Relaxed structures from a DFT study of Ge on C's site at the coherent twin boundary on (111) in C (Fd-3m)

They can include metastable forms and reference structures, such as a clean host or a free molecule. Learned potentials proposed many of the starting structures, and made any amorphous part.

A guest at one site (C431Ge), relaxed in r2SCAN:
432
Lattice="7.5515 -4.3599 0 0 8.7197 0 0 0 37.0507" pbc="T T T"
C 3.786 -2.186 1.516
C 6.282 -2.126 1.526
Ge 0.001 0 1.51
C 2.57 -0.017 1.526
C 5.035 0 1.518
C 6.253 2.143 1.526
C 1.271 2.234 1.526
C 3.767 2.174 1.516
C 4.982 4.343 1.526
C 0.001 4.371 1.516
C 2.518 4.36 1.518
C 1.3 6.502 1.526
C 5.034 -2.906 2.037
C 3.81 -0.732 2.031
C 6.28 -0.695 2.031
C 5.014 1.426 2.031
C 2.518 1.453 2.037
C 3.742 3.628 2.031
C 1.272 3.665 2.031
C 0.001 5.812 2.037
C 2.539 5.786 2.031
C 1.441 -0.832 2.108
C 0.001 1.663 2.108
C 6.112 3.528 2.108
C 5.033 -2.906 3.583
C 1.299 -0.75 3.615
C 3.786 -0.73 3.588
C 6.292 -0.717 3.588
C 5.027 1.447 3.588
C 0.001 1.5 3.615
C 2.52 1.454 3.583
C 1.261 3.643 3.588
C 3.767 3.63 3.588
C 6.253 3.61 3.615
C 0.001 5.811 3.583
C 2.525 5.807 3.588
C 6.287 -3.629 4.1
C 2.538 -1.465 4.129
C 5.038 -1.452 4.101
C 1.266 0.73 4.1
C 3.776 0.723 4.101
C 6.29 0.729 4.101
C 0.001 2.929 4.129
C 2.514 2.908 4.101
C 5.015 2.895 4.129
C 1.262 5.088 4.101
C 3.777 5.083 4.101
C 0.001 7.258 4.1
C 6.292 -3.633 5.642
C 5.037 -1.454 5.644
C 1.261 0.727 5.642
C 3.775 0.725 5.644
C 6.293 0.729 5.644
C 2.515 2.906 5.644
C 1.26 5.088 5.644
C 3.778 5.084 5.644
C 0.001 7.265 5.642
C 2.53 -1.46 5.656
C 0.001 2.92 5.656
C 5.023 2.899 5.656
C 3.782 -2.183 6.165
C 6.294 -2.177 6.159
C 0.001 0 6.153
C 2.52 -0.002 6.159
C 5.035 0 6.157
C 1.259 2.182 6.159
C 3.771 2.177 6.165
C 6.291 2.179 6.159
C 0.001 4.366 6.165
C 2.518 4.36 6.157
C 5.033 4.358 6.159
C 1.262 6.539 6.159
C 3.78 -2.182 7.7
C 6.293 -2.18 7.697
C 0.001 0 7.694
C 2.518 0 7.697
C 5.035 0 7.696
C 1.259 2.18 7.697
C 3.773 2.178 7.7
C 6.293 2.18 7.697
C 0.001 4.364 7.7
C 2.518 4.36 7.696
C 5.035 4.36 7.697
C 1.259 6.54 7.697
C 5.036 -2.907 8.216
C 1.259 -0.727 8.212
C 3.777 -0.727 8.214
C 6.294 -0.726 8.214
C 0.001 1.453 8.212
C 2.517 1.452 8.216
C 5.034 1.453 8.214
C 1.259 3.634 8.214
C 3.776 3.633 8.214
C 6.293 3.633 8.212
C 0.001 5.814 8.216
C 2.518 5.813 8.214
C 5.035 -2.907 9.778
C 1.259 -0.727 9.776
C 3.776 -0.727 9.777
C 6.293 -0.727 9.777
C 0.001 1.453 9.776
C 2.517 1.453 9.778
C 5.035 1.453 9.777
C 1.259 3.633 9.777
C 3.776 3.633 9.777
C 6.294 3.633 9.776
C 0.001 5.814 9.778
C 2.518 5.813 9.777
C 3.776 -2.18 10.293
C 6.294 -2.18 10.293
C 0.001 0 10.293
C 2.518 0 10.293
C 5.035 0 10.293
C 1.259 2.18 10.293
C 3.776 2.18 10.293
C 6.293 2.18 10.293
C 0.001 4.36 10.293
C 2.518 4.36 10.293
C 5.035 4.359 10.293
C 1.259 6.54 10.293
C 3.776 -2.18 11.831
C 6.294 -2.18 11.831
C 0.001 0 11.831
C 2.518 0 11.831
C 5.035 0 11.831
C 1.259 2.18 11.831
C 3.776 2.18 11.831
C 6.293 2.18 11.831
C 0.001 4.36 11.831
C 2.518 4.36 11.831
C 5.035 4.36 11.831
C 1.259 6.54 11.831
C 6.293 -3.633 12.344
C 2.518 -1.453 12.344
C 5.035 -1.453 12.344
C 1.259 0.726 12.344
C 3.776 0.726 12.344
C 6.293 0.727 12.344
C 0.001 2.906 12.344
C 2.518 2.906 12.344
C 5.035 2.906 12.344
C 1.259 5.086 12.344
C 3.776 5.086 12.344
C 0.001 7.266 12.344
C 6.293 -3.633 13.883
C 2.518 -1.453 13.883
C 5.035 -1.453 13.883
C 1.259 0.726 13.883
C 3.776 0.726 13.883
C 6.293 0.727 13.883
C 0.001 2.906 13.883
C 2.518 2.906 13.883
C 5.035 2.906 13.883
C 1.259 5.086 13.883
C 3.776 5.086 13.883
C 0.001 7.266 13.883
C 5.035 -2.907 14.396
C 1.259 -0.727 14.396
C 3.776 -0.727 14.396
C 6.293 -0.727 14.396
C 0.001 1.453 14.396
C 2.518 1.453 14.396
C 5.035 1.453 14.396
C 1.259 3.633 14.396
C 3.776 3.633 14.396
C 6.293 3.633 14.396
C 0.001 5.813 14.396
C 2.518 5.813 14.396
C 5.035 -2.907 15.934
C 1.259 -0.727 15.934
C 3.776 -0.727 15.934
C 6.293 -0.727 15.934
C 0.001 1.453 15.934
C 2.518 1.453 15.934
C 5.035 1.453 15.934
C 1.259 3.633 15.934
C 3.776 3.633 15.934
C 6.293 3.633 15.934
C 0.001 5.813 15.934
C 2.518 5.813 15.934
C 3.776 -2.18 16.447
C 6.293 -2.18 16.447
C 0.001 0 16.447
C 2.518 0 16.447
C 5.035 0 16.447
C 1.259 2.18 16.447
C 3.776 2.18 16.447
C 6.293 2.18 16.447
C 0.001 4.36 16.447
C 2.518 4.36 16.447
C 5.035 4.36 16.447
C 1.259 6.54 16.447
C 3.776 -2.18 17.986
C 6.293 -2.18 17.986
C 0.001 0 17.986
C 2.518 0 17.986
C 5.035 0 17.986
C 1.259 2.18 17.986
C 3.776 2.18 17.986
C 6.293 2.18 17.986
C 0.001 4.36 17.986
C 2.518 4.36 17.986
C 5.035 4.36 17.986
C 1.259 6.54 17.986
C 6.293 -3.633 18.499
C 2.518 -1.453 18.499
C 5.035 -1.453 18.499
C 1.259 0.726 18.499
C 3.776 0.726 18.499
C 6.293 0.726 18.499
C 0.001 2.906 18.499
C 2.518 2.906 18.499
C 5.035 2.906 18.499
C 1.259 5.086 18.499
C 3.776 5.086 18.499
C 0.001 7.266 18.499
C 6.293 -3.633 20.038
C 2.518 -1.453 20.038
C 5.035 -1.453 20.038
C 1.259 0.726 20.038
C 3.776 0.726 20.038
C 6.293 0.726 20.038
C 0.001 2.906 20.038
C 2.518 2.906 20.038
C 5.035 2.906 20.038
C 1.259 5.086 20.038
C 3.776 5.086 20.038
C 0.001 7.266 20.038
C 5.035 -2.907 20.551
C 1.259 -0.727 20.551
C 3.776 -0.727 20.551
C 6.293 -0.727 20.551
C 0.001 1.453 20.551
C 2.518 1.453 20.551
C 5.035 1.453 20.551
C 1.259 3.633 20.551
C 3.776 3.633 20.551
C 6.293 3.633 20.551
C 0.001 5.813 20.551
C 2.518 5.813 20.551
C 5.035 -2.907 22.09
C 1.259 -0.727 22.09
C 3.776 -0.727 22.09
C 6.293 -0.727 22.09
C 0.001 1.453 22.09
C 2.518 1.453 22.09
C 5.035 1.453 22.09
C 1.259 3.633 22.09
C 3.776 3.633 22.09
C 6.293 3.633 22.09
C 0.001 5.813 22.09
C 2.518 5.813 22.09
C 3.776 -2.18 22.603
C 6.293 -2.18 22.603
C 0.001 0 22.603
C 2.518 0 22.603
C 5.035 0 22.603
C 1.259 2.18 22.603
C 3.776 2.18 22.603
C 6.293 2.18 22.603
C 0.001 4.36 22.603
C 2.518 4.36 22.603
C 5.035 4.36 22.603
C 1.259 6.54 22.603
C 3.776 -2.18 24.141
C 6.293 -2.18 24.141
C 0.001 0 24.141
C 2.518 0 24.141
C 5.035 0 24.141
C 1.259 2.18 24.141
C 3.776 2.18 24.141
C 6.293 2.18 24.141
C 0.001 4.36 24.141
C 2.518 4.36 24.141
C 5.035 4.36 24.141
C 1.259 6.54 24.141
C 6.293 -3.633 24.654
C 2.518 -1.453 24.654
C 5.035 -1.453 24.654
C 1.259 0.726 24.654
C 3.776 0.726 24.654
C 6.293 0.726 24.654
C 0.001 2.906 24.654
C 2.518 2.906 24.654
C 5.035 2.906 24.654
C 1.259 5.086 24.654
C 3.776 5.086 24.654
C 0.001 7.266 24.654
C 6.293 -3.633 26.192
C 2.518 -1.453 26.192
C 5.035 -1.453 26.192
C 1.259 0.726 26.192
C 3.776 0.726 26.192
C 6.293 0.726 26.192
C 0.001 2.906 26.192
C 2.518 2.906 26.192
C 5.035 2.906 26.192
C 1.259 5.086 26.192
C 3.776 5.086 26.192
C 0.001 7.266 26.192
C 5.035 -2.907 26.709
C 1.259 -0.727 26.708
C 3.776 -0.727 26.708
C 6.293 -0.727 26.708
C 0.001 1.453 26.708
C 2.518 1.453 26.709
C 5.035 1.453 26.708
C 1.259 3.633 26.708
C 3.776 3.633 26.708
C 6.294 3.633 26.708
C 0.001 5.813 26.709
C 2.518 5.813 26.708
C 5.035 -2.907 28.272
C 1.259 -0.727 28.272
C 3.776 -0.727 28.271
C 6.293 -0.727 28.271
C 0.001 1.453 28.272
C 2.518 1.453 28.272
C 5.035 1.453 28.271
C 1.259 3.633 28.271
C 3.776 3.633 28.271
C 6.294 3.633 28.272
C 0.001 5.813 28.272
C 2.518 5.813 28.271
C 6.293 -3.633 28.788
C 2.517 -1.453 28.788
C 5.035 -1.453 28.788
C 1.259 0.726 28.788
C 3.777 0.727 28.788
C 6.293 0.726 28.788
C 0.001 2.906 28.788
C 2.518 2.907 28.788
C 5.035 2.907 28.788
C 1.259 5.086 28.788
C 3.776 5.086 28.788
C 0.001 7.266 28.788
C 6.293 -3.633 30.326
C 2.517 -1.453 30.325
C 5.034 -1.453 30.326
C 1.259 0.727 30.326
C 3.777 0.727 30.326
C 6.293 0.726 30.326
C 0.001 2.906 30.325
C 2.518 2.907 30.326
C 5.035 2.907 30.325
C 1.259 5.086 30.326
C 3.776 5.087 30.326
C 0.001 7.266 30.326
C 3.775 -2.179 30.838
C 6.293 -2.179 30.838
C 0.001 0 30.84
C 2.518 0 30.838
C 5.035 0 30.84
C 1.26 2.18 30.838
C 3.778 2.181 30.838
C 6.293 2.179 30.838
C 0.001 4.358 30.838
C 2.518 4.36 30.84
C 5.034 4.36 30.838
C 1.259 6.539 30.838
C 3.774 -2.179 32.376
C 6.292 -2.179 32.377
C 0.001 0 32.379
C 2.52 0.001 32.377
C 5.035 0 32.38
C 1.261 2.181 32.377
C 3.779 2.181 32.376
C 6.293 2.178 32.377
C 0.001 4.357 32.376
C 2.518 4.36 32.38
C 5.033 4.36 32.377
C 1.259 6.538 32.377
C 5.029 -2.903 32.886
C 1.262 -0.728 32.889
C 3.776 -0.726 32.893
C 6.293 -0.727 32.893
C 0.001 1.456 32.889
C 2.524 1.457 32.886
C 5.035 1.453 32.893
C 1.26 3.633 32.893
C 3.776 3.634 32.893
C 6.291 3.632 32.889
C 0.001 5.806 32.886
C 2.517 5.813 32.893
C 5.026 -2.901 34.419
C 1.264 -0.73 34.426
C 3.777 -0.726 34.436
C 6.292 -0.727 34.436
C 0.001 1.459 34.426
C 2.527 1.458 34.419
C 5.035 1.452 34.436
C 1.26 3.633 34.436
C 3.776 3.634 34.436
C 6.288 3.63 34.426
C 0.001 5.802 34.419
C 2.517 5.812 34.436
C 6.273 -3.621 34.92
C 2.52 -1.455 34.95
C 5.033 -1.452 34.949
C 1.28 0.738 34.92
C 3.778 0.727 34.949
C 6.293 0.725 34.949
C 0.001 2.909 34.95
C 2.519 2.908 34.949
C 5.032 2.905 34.95
C 1.259 5.085 34.949
C 3.775 5.087 34.949
C 0.001 7.242 34.92
C 6.278 -3.624 36.442
C 1.275 0.735 36.442
C 0.001 7.248 36.442
C 2.523 -1.456 36.497
C 5.036 -1.453 36.497
C 3.777 0.725 36.497
C 6.292 0.727 36.497
C 0.001 2.912 36.497
C 2.517 2.907 36.497
C 5.03 2.903 36.497
C 1.26 5.087 36.497
C 3.776 5.085 36.497
C 0.001 0 36.789
C 3.782 -2.183 37.016
C 6.296 -2.172 37.01
C 2.523 -0.006 37.01
C 5.035 0 37.015
C 1.257 2.188 37.01
C 3.771 2.177 37.016
C 6.285 2.178 37.01
C 0.001 4.366 37.016
C 2.518 4.36 37.015
C 5.029 4.354 37.01
C 1.267 6.538 37.01

A guest at one site (C431Ge), relaxed in r2SCAN:
432
Lattice="7.5515 -4.3599 0 0 8.7197 0 0 0 37.0507" pbc="T T T"
C 3.771 -2.177 1.52
C 6.285 -2.178 1.525
C 2.523 0.006 1.525
C 5.035 0 1.521
C 1.267 2.182 1.525
C 3.782 2.183 1.52
C 6.296 2.172 1.525
C 0 4.354 1.52
C 2.518 4.36 1.521
C 5.029 4.366 1.525
C 1.257 6.532 1.525
C 0 0 1.746
C 5.03 -2.904 2.039
C 3.776 -0.725 2.039
C 6.292 -0.727 2.039
C 2.523 1.456 2.039
C 5.036 1.452 2.039
C 1.26 3.633 2.039
C 3.776 3.635 2.039
C 0 5.807 2.039
C 2.517 5.812 2.039
C 1.275 -0.736 2.093
C 0 1.471 2.093
C 6.278 3.624 2.093
C 5.032 -2.905 3.586
C 1.28 -0.739 3.616
C 3.778 -0.727 3.587
C 6.293 -0.725 3.587
C 0 1.477 3.616
C 2.52 1.455 3.586
C 5.033 1.452 3.587
C 1.259 3.635 3.587
C 3.774 3.633 3.587
C 6.273 3.621 3.616
C 0 5.81 3.586
C 2.519 5.812 3.587
C 6.288 -3.63 4.11
C 2.527 -1.459 4.116
C 5.035 -1.452 4.099
C 1.264 0.73 4.11
C 3.777 0.726 4.099
C 6.292 0.726 4.099
C 0 2.917 4.116
C 2.517 2.908 4.099
C 5.026 2.901 4.116
C 1.26 5.086 4.099
C 3.776 5.086 4.099
C 0 7.261 4.11
C 6.291 -3.632 5.646
C 2.524 -1.457 5.65
C 5.035 -1.453 5.643
C 1.261 0.728 5.646
C 3.776 0.726 5.643
C 6.293 0.727 5.643
C 0 2.914 5.65
C 2.517 2.907 5.643
C 5.029 2.903 5.65
C 1.259 5.087 5.643
C 3.776 5.086 5.643
C 0 7.264 5.646
C 3.779 -2.181 6.16
C 6.293 -2.178 6.159
C 0 0 6.157
C 2.52 -0.001 6.159
C 5.035 0 6.156
C 1.259 2.182 6.159
C 3.774 2.178 6.16
C 6.292 2.179 6.159
C 0 4.363 6.16
C 2.518 4.36 6.156
C 5.033 4.359 6.159
C 1.261 6.538 6.159
C 3.778 -2.181 7.697
C 6.293 -2.179 7.696
C 0 0 7.695
C 2.518 0 7.696
C 5.035 0 7.695
C 1.259 2.181 7.696
C 3.774 2.179 7.697
C 6.293 2.179 7.696
C 0 4.362 7.697
C 2.518 4.36 7.695
C 5.034 4.36 7.696
C 1.26 6.539 7.696
C 5.035 -2.907 8.213
C 1.259 -0.727 8.212
C 3.777 -0.727 8.212
C 6.293 -0.726 8.212
C 0 1.454 8.212
C 2.517 1.453 8.213
C 5.034 1.453 8.212
C 1.259 3.634 8.212
C 3.776 3.633 8.212
C 6.293 3.633 8.212
C 0 5.814 8.213
C 2.518 5.813 8.212
C 5.035 -2.907 9.776
C 1.259 -0.727 9.775
C 3.776 -0.727 9.775
C 6.293 -0.726 9.775
C 0 1.453 9.775
C 2.517 1.453 9.776
C 5.035 1.453 9.775
C 1.259 3.634 9.775
C 3.776 3.633 9.775
C 6.293 3.633 9.775
C 0 5.813 9.776
C 2.518 5.813 9.775
C 3.776 -2.18 10.292
C 6.293 -2.18 10.292
C 0 0 10.291
C 2.518 0 10.292
C 5.035 0 10.292
C 1.259 2.18 10.292
C 3.776 2.18 10.292
C 6.293 2.18 10.292
C 0 4.36 10.292
C 2.518 4.36 10.292
C 5.035 4.36 10.292
C 1.259 6.54 10.292
C 3.776 -2.18 11.83
C 6.293 -2.18 11.829
C 0 0 11.829
C 2.518 0 11.829
C 5.035 0 11.83
C 1.259 2.18 11.829
C 3.776 2.18 11.83
C 6.293 2.18 11.829
C 0 4.36 11.83
C 2.518 4.36 11.83
C 5.035 4.36 11.829
C 1.259 6.54 11.829
C 6.293 -3.633 12.342
C 2.518 -1.453 12.343
C 5.035 -1.453 12.343
C 1.259 0.727 12.342
C 3.776 0.727 12.343
C 6.293 0.727 12.343
C 0 2.907 12.343
C 2.518 2.907 12.343
C 5.035 2.907 12.343
C 1.259 5.087 12.343
C 3.776 5.087 12.343
C 0 7.266 12.342
C 6.293 -3.633 13.881
C 2.518 -1.453 13.881
C 5.035 -1.453 13.881
C 1.259 0.727 13.881
C 3.776 0.727 13.881
C 6.293 0.727 13.881
C 0 2.907 13.881
C 2.518 2.907 13.881
C 5.035 2.907 13.881
C 1.259 5.087 13.881
C 3.776 5.087 13.881
C 0 7.266 13.881
C 5.035 -2.907 14.394
C 1.259 -0.727 14.394
C 3.776 -0.727 14.394
C 6.293 -0.727 14.394
C 0 1.453 14.394
C 2.518 1.453 14.394
C 5.035 1.453 14.394
C 1.259 3.633 14.394
C 3.776 3.633 14.394
C 6.293 3.633 14.394
C 0 5.813 14.394
C 2.518 5.813 14.394
C 5.035 -2.907 15.933
C 1.259 -0.727 15.933
C 3.776 -0.727 15.933
C 6.293 -0.727 15.933
C 0 1.453 15.933
C 2.518 1.453 15.933
C 5.035 1.453 15.933
C 1.259 3.633 15.933
C 3.776 3.633 15.933
C 6.293 3.633 15.933
C 0 5.813 15.933
C 2.518 5.813 15.933
C 3.776 -2.18 16.446
C 6.293 -2.18 16.446
C 0 0 16.446
C 2.518 0 16.446
C 5.035 0 16.446
C 1.259 2.18 16.446
C 3.776 2.18 16.446
C 6.293 2.18 16.446
C 0 4.36 16.446
C 2.518 4.36 16.446
C 5.035 4.36 16.446
C 1.259 6.54 16.446
C 3.776 -2.18 17.985
C 6.293 -2.18 17.985
C 0 0 17.985
C 2.518 0 17.985
C 5.035 0 17.985
C 1.259 2.18 17.985
C 3.776 2.18 17.985
C 6.293 2.18 17.985
C 0 4.36 17.985
C 2.518 4.36 17.985
C 5.035 4.36 17.985
C 1.259 6.54 17.985
C 6.293 -3.633 18.498
C 2.518 -1.453 18.498
C 5.035 -1.453 18.498
C 1.259 0.727 18.498
C 3.776 0.727 18.498
C 6.293 0.727 18.498
C 0 2.907 18.498
C 2.518 2.907 18.498
C 5.035 2.907 18.498
C 1.259 5.087 18.498
C 3.776 5.087 18.498
C 0 7.266 18.498
C 6.293 -3.633 20.037
C 2.518 -1.453 20.037
C 5.035 -1.453 20.037
C 1.259 0.727 20.037
C 3.776 0.727 20.037
C 6.293 0.727 20.037
C 0 2.907 20.037
C 2.518 2.907 20.037
C 5.035 2.907 20.037
C 1.259 5.087 20.037
C 3.776 5.087 20.037
C 0 7.266 20.037
C 5.035 -2.907 20.55
C 1.259 -0.727 20.55
C 3.776 -0.727 20.55
C 6.293 -0.727 20.55
C 0 1.453 20.55
C 2.518 1.453 20.55
C 5.035 1.453 20.55
C 1.259 3.633 20.55
C 3.776 3.633 20.55
C 6.293 3.633 20.55
C 0 5.813 20.55
C 2.518 5.813 20.55
C 5.035 -2.907 22.088
C 1.259 -0.727 22.088
C 3.776 -0.727 22.088
C 6.293 -0.727 22.088
C 0 1.453 22.088
C 2.518 1.453 22.088
C 5.035 1.453 22.088
C 1.259 3.633 22.088
C 3.776 3.633 22.088
C 6.293 3.633 22.088
C 0 5.813 22.088
C 2.518 5.813 22.088
C 3.776 -2.18 22.601
C 6.293 -2.18 22.601
C 0 0 22.601
C 2.518 0 22.601
C 5.035 0 22.601
C 1.259 2.18 22.601
C 3.776 2.18 22.601
C 6.293 2.18 22.601
C 0 4.36 22.601
C 2.518 4.36 22.601
C 5.035 4.36 22.601
C 1.259 6.54 22.601
C 3.776 -2.18 24.14
C 6.293 -2.18 24.14
C 0 0 24.14
C 2.518 0 24.14
C 5.035 0 24.14
C 1.259 2.18 24.14
C 3.776 2.18 24.14
C 6.293 2.18 24.14
C 0 4.36 24.14
C 2.518 4.36 24.14
C 5.035 4.36 24.14
C 1.259 6.54 24.14
C 6.293 -3.633 24.653
C 2.518 -1.453 24.653
C 5.035 -1.453 24.653
C 1.259 0.727 24.653
C 3.776 0.727 24.653
C 6.293 0.727 24.653
C 0 2.907 24.653
C 2.518 2.907 24.653
C 5.035 2.907 24.653
C 1.259 5.087 24.653
C 3.776 5.087 24.653
C 0 7.266 24.653
C 6.293 -3.633 26.191
C 2.517 -1.453 26.191
C 5.035 -1.453 26.191
C 1.259 0.727 26.191
C 3.776 0.727 26.191
C 6.293 0.727 26.191
C 0 2.906 26.191
C 2.518 2.907 26.191
C 5.035 2.907 26.191
C 1.259 5.087 26.191
C 3.776 5.087 26.191
C 0 7.266 26.191
C 5.035 -2.907 26.707
C 1.259 -0.727 26.707
C 3.776 -0.727 26.707
C 6.293 -0.727 26.707
C 0 1.453 26.707
C 2.518 1.453 26.707
C 5.035 1.453 26.707
C 1.259 3.633 26.707
C 3.776 3.633 26.707
C 6.293 3.633 26.707
C 0 5.813 26.707
C 2.518 5.813 26.707
C 5.035 -2.907 28.271
C 1.259 -0.726 28.27
C 3.776 -0.727 28.27
C 6.293 -0.727 28.27
C 0 1.453 28.27
C 2.518 1.453 28.271
C 5.035 1.453 28.27
C 1.259 3.633 28.27
C 3.776 3.633 28.27
C 6.294 3.633 28.27
C 0 5.813 28.271
C 2.517 5.813 28.27
C 6.294 -3.633 28.787
C 2.517 -1.453 28.786
C 5.035 -1.453 28.787
C 1.259 0.726 28.787
C 3.776 0.727 28.787
C 6.293 0.726 28.787
C 0 2.906 28.786
C 2.518 2.907 28.787
C 5.035 2.907 28.786
C 1.259 5.086 28.787
C 3.776 5.087 28.787
C 0 7.267 28.787
C 6.293 -3.633 30.326
C 2.516 -1.453 30.322
C 5.034 -1.453 30.324
C 1.259 0.727 30.326
C 3.777 0.727 30.324
C 6.293 0.726 30.324
C 0 2.905 30.322
C 2.518 2.907 30.324
C 5.036 2.907 30.322
C 1.259 5.086 30.324
C 3.775 5.087 30.324
C 0 7.266 30.326
C 3.773 -2.178 30.835
C 6.293 -2.18 30.837
C 0 0 30.841
C 2.518 0 30.837
C 5.035 0 30.838
C 1.259 2.18 30.837
C 3.78 2.182 30.835
C 6.293 2.18 30.837
C 0 4.356 30.835
C 2.518 4.36 30.838
C 5.035 4.36 30.837
C 1.259 6.54 30.837
C 3.771 -2.177 32.371
C 6.291 -2.179 32.377
C 0 0 32.383
C 2.52 0.002 32.377
C 5.035 0 32.379
C 1.261 2.181 32.377
C 3.782 2.183 32.371
C 6.294 2.177 32.377
C 0 4.353 32.371
C 2.518 4.36 32.379
C 5.033 4.362 32.377
C 1.259 6.537 32.377
C 5.023 -2.9 32.879
C 1.26 -0.727 32.894
C 3.775 -0.725 32.891
C 6.292 -0.729 32.891
C 0 1.455 32.894
C 2.53 1.46 32.879
C 5.037 1.454 32.891
C 1.26 3.631 32.891
C 3.778 3.635 32.891
C 6.292 3.632 32.894
C 0 5.799 32.879
C 2.515 5.813 32.891
C 5.015 -2.895 34.406
C 1.266 -0.731 34.436
C 3.776 -0.723 34.435
C 6.29 -0.729 34.435
C 0 1.461 34.436
C 2.538 1.465 34.406
C 5.038 1.452 34.435
C 1.262 3.631 34.435
C 3.776 3.637 34.435
C 6.287 3.629 34.436
C 0 5.79 34.406
C 2.514 5.811 34.435
C 6.253 -3.61 34.921
C 5.027 -1.447 34.948
C 1.299 0.75 34.921
C 3.785 0.73 34.948
C 6.292 0.717 34.948
C 2.525 2.913 34.948
C 1.261 5.077 34.948
C 3.767 5.09 34.948
C 0 7.22 34.921
C 2.519 -1.454 34.952
C 0 2.909 34.952
C 5.033 2.905 34.952
C 6.111 -3.528 36.428
C 1.441 0.832 36.428
C 0 7.056 36.428
C 2.518 -1.454 36.498
C 5.014 -1.426 36.505
C 3.81 0.731 36.505
C 6.28 0.695 36.505
C 0 2.907 36.498
C 2.539 2.934 36.505
C 5.034 2.906 36.498
C 1.272 5.055 36.505
C 3.742 5.091 36.505
C 3.767 -2.174 37.02
C 6.253 -2.143 37.01
Ge 0 0 37.025
C 2.57 0.017 37.01
C 5.035 0 37.018
C 6.282 2.126 37.01
C 1.3 2.217 37.01
C 3.786 2.185 37.02
C 0 4.349 37.02
C 2.518 4.36 37.018
C 4.982 4.376 37.01
C 1.271 6.486 37.01
